Relaxed crystal structures

BaIrGe2P (I4mm), relaxed in r2SCAN:
{"group": "I4mm", "cell": {"a": 4.495, "c": 10.152}, "sites": [["Ba", "2a", 0, 0, 0], ["Ir", "2a", 0, 0, 0.3464], ["P", "2a", 0, 0, 0.5758], ["Ge", "4b", 0, 0.5, 0.2393]]}

BaPtGe2P (I4mm), relaxed in r2SCAN:
{"group": "I4mm", "cell": {"a": 4.572, "c": 9.946}, "sites": [["Ba", "2a", 0, 0, 0], ["Pt", "2a", 0, 0, 0.3503], ["P", "2a", 0, 0, 0.5991], ["Ge", "4b", 0, 0.5, 0.2425]]}

BaPdGe2As (I4mm), relaxed in r2SCAN:
{"group": "I4mm", "cell": {"a": 4.631, "c": 10.243}, "sites": [["Ba", "2a", 0, 0, 0], ["Pd", "2a", 0, 0, 0.344], ["As", "2a", 0, 0, 0.6016], ["Ge", "4b", 0, 0.5, 0.2456]]}

SrPdGe2As (I4mm), relaxed in r2SCAN:
{"group": "I4mm", "cell": {"a": 4.556, "c": 10.07}, "sites": [["Sr", "2a", 0, 0, 0], ["Pd", "2a", 0, 0, 0.3449], ["As", "2a", 0, 0, 0.5963], ["Ge", "4b", 0, 0.5, 0.2428]]}

BaCuGe3 (I4mm), relaxed in r2SCAN:
{"group": "I4mm", "cell": {"a": 4.554, "c": 10.227}, "sites": [["Ba", "2a", 0, 0, 0], ["Cu", "2a", 0, 0, 0.3563], ["Ge", "2a", 0, 0, 0.6088], ["Ge", "4b", 0, 0.5, 0.2501]]}

SrCuGe3 (I4mm), relaxed in r2SCAN:
{"group": "I4mm", "cell": {"a": 4.457, "c": 10.037}, "sites": [["Sr", "2a", 0, 0, 0], ["Cu", "2a", 0, 0, 0.3581], ["Ge", "2a", 0, 0, 0.6015], ["Ge", "4b", 0, 0.5, 0.2487]]}
